Relaxed point defects in MgZn5O6 (C2/m)

Each is one defect in a periodic cell, named by the atoms that it adds and removes. Nearby atoms may have rearranged, and its site needn't be the most stable one. Unless it was free, the lattice is the bulk crystal's, which may come from another functional.

One O vacancy (Mg16O95Zn80, charge +2), relaxed in r2SCAN:
191
Lattice="12.1729 0 -4.9197 8.6924 9.031 4.9131 8.6924 -9.031 4.9131" pbc="T T T"
Mg 12.172 0 -4.904
O 13.004 -1.452 -3.629
O 10.5 -0.001 -3.647
O 13.004 1.45 -3.627
Zn 11.246 -1.625 -2.55
Zn 14.034 0 -2.554
Zn 13.909 -3.004 -2.466
Zn 8.709 0 -2.464
Zn 11.247 1.624 -2.55
Zn 13.909 3.003 -2.466
O 17.395 -5.993 -1.239
O 14.75 -4.497 -1.213
O 12.189 -2.951 -1.219
O 17.375 -3.013 -1.224
O 9.672 -1.444 -1.229
O 14.714 -1.449 -1.228
O 6.967 0 -1.208
O 17.333 0 -1.224
O 9.673 1.443 -1.229
O 14.715 1.449 -1.228
O 12.189 2.951 -1.219
O 17.375 3.013 -1.225
O 14.75 4.498 -1.214
O 17.395 5.993 -1.239
Zn 18.242 -7.522 -0.037
Zn 15.65 -6.017 -0.013
Mg 13.046 -4.53 0.001
Mg 18.248 -4.502 -0.018
Zn 10.438 -3.011 0.001
Zn 15.663 -3.028 0.006
Zn 20.854 -3.009 0
Zn 7.803 -1.512 0.002
Zn 18.246 -1.496 0.004
Mg 5.23 0 -0.013
Mg 15.627 0 -0.007
Mg 20.854 0 0.001
Zn 7.802 1.511 0.003
Zn 18.246 1.495 0.004
Zn 10.438 3.011 0.001
Zn 15.663 3.026 0.005
Zn 20.854 3.008 0
Mg 13.046 4.53 0.002
Mg 18.248 4.502 -0.018
Zn 15.651 6.016 -0.013
Zn 18.242 7.521 -0.037
Zn 13.097 -1.599 0.075
Mg 10.288 0 0.104
Zn 13.097 1.599 0.075
O 11.321 -1.445 1.145
O 13.867 0 1.135
O 11.321 1.445 1.145
O 16.534 -7.544 1.215
O 13.908 -6.009 1.212
O 19.103 -5.975 1.189
O 11.334 -4.503 1.214
O 16.539 -4.517 1.208
O 21.738 -4.528 1.203
O 13.91 -3.052 1.241
O 8.695 -3.003 1.211
O 19.097 -3.016 1.214
O 6.07 -1.49 1.217
O 16.471 -1.486 1.212
O 21.718 -1.491 1.214
O 3.522 0 1.187
O 8.67 0 1.241
O 19.13 0 1.212
O 6.07 1.489 1.217
O 16.472 1.485 1.212
O 21.718 1.49 1.214
O 8.695 3.002 1.211
O 19.097 3.016 1.214
O 13.91 3.052 1.241
O 11.334 4.503 1.214
O 16.539 4.516 1.208
O 21.739 4.526 1.203
O 13.908 6.009 1.212
O 19.103 5.973 1.189
O 16.533 7.543 1.214
Zn 14.787 -7.52 2.44
Zn 12.18 -6.035 2.448
Zn 17.374 -6.019 2.441
Zn 19.985 -4.483 2.442
Zn 19.985 4.482 2.442
Zn 12.181 6.035 2.448
Zn 17.374 6.019 2.441
Zn 14.786 7.519 2.44
Zn 9.564 -4.514 2.452
Zn 14.788 -4.529 2.469
Zn 6.951 -2.996 2.456
Zn 12.176 -3.015 2.479
Zn 17.385 -3 2.46
Zn 22.604 -3 2.453
Zn 4.365 -1.527 2.452
Zn 9.545 -1.53 2.482
Zn 14.794 -1.526 2.483
Zn 19.99 -1.511 2.459
Zn 6.936 0 2.472
Zn 12.167 0 2.456
Zn 17.382 0 2.454
Zn 22.6 0 2.452
Zn 4.365 1.527 2.452
Zn 9.545 1.529 2.482
Zn 14.794 1.526 2.483
Zn 19.99 1.51 2.459
Zn 6.951 2.995 2.456
Zn 12.176 3.015 2.479
Zn 17.384 3 2.46
Zn 22.604 3 2.452
Zn 9.564 4.514 2.452
Zn 14.788 4.528 2.469
O 13.067 -7.544 3.682
O 10.439 -6.012 3.706
O 15.688 -6.021 3.69
O 7.797 -4.499 3.69
O 13.022 -4.53 3.709
O 18.249 -4.535 3.694
O 10.449 -3.023 3.68
O 15.668 -3.038 3.703
O 20.874 -3.047 3.689
O 7.821 -1.488 3.703
O 13.053 -1.491 3.677
O 18.261 -1.49 3.695
O 23.49 -1.49 3.685
O 10.401 0 3.681
O 15.613 0 3.687
O 20.843 0 3.701
O 26.073 0 3.7
O 7.821 1.488 3.703
O 13.053 1.49 3.677
O 18.261 1.49 3.695
O 23.49 1.49 3.685
O 10.449 3.022 3.68
O 15.668 3.037 3.703
O 20.874 3.046 3.689
O 7.797 4.498 3.69
O 13.022 4.53 3.709
O 18.249 4.534 3.694
O 10.439 6.011 3.705
O 15.687 6.02 3.689
O 13.067 7.544 3.682
Zn 11.317 -7.52 4.885
Zn 8.689 -5.999 4.883
Zn 13.909 -6.021 4.909
Mg 11.298 -4.52 4.917
Mg 16.526 -4.522 4.915
Zn 13.912 -3.021 4.92
Zn 19.126 -3.013 4.917
Zn 11.297 -1.501 4.919
Zn 16.521 -1.505 4.92
Zn 21.739 -1.499 4.908
Mg 13.906 0 4.912
Mg 19.125 0 4.913
Mg 24.348 0 4.905
Zn 11.297 1.501 4.919
Zn 16.521 1.505 4.92
Zn 21.739 1.499 4.908
Zn 13.912 3.02 4.92
Zn 19.126 3.013 4.916
Mg 11.298 4.519 4.917
Mg 16.526 4.522 4.915
Zn 8.69 5.999 4.883
Zn 13.909 6.021 4.909
Zn 11.317 7.519 4.886
O 12.143 -6.024 6.136
O 14.801 -4.532 6.122
O 12.151 -3.036 6.126
O 17.381 -3.038 6.139
O 14.768 -1.49 6.13
O 19.985 -1.489 6.134
O 12.191 0 6.116
O 17.406 0 6.132
O 22.641 0 6.119
O 14.768 1.489 6.13
O 19.985 1.489 6.135
O 12.151 3.035 6.127
O 17.381 3.037 6.14
O 14.801 4.531 6.122
O 12.144 6.023 6.136
Zn 13.034 -4.518 7.361
Zn 15.643 -3.009 7.36
Zn 13.034 -1.518 7.358
Zn 18.256 -1.512 7.368
Zn 15.651 0 7.367
Zn 20.874 0 7.36
Zn 13.035 1.518 7.359
Zn 18.256 1.512 7.369
Zn 15.643 3.008 7.36
Zn 13.034 4.518 7.361
O 16.528 -1.491 8.627
O 19.103 0 8.641
O 16.528 1.491 8.628
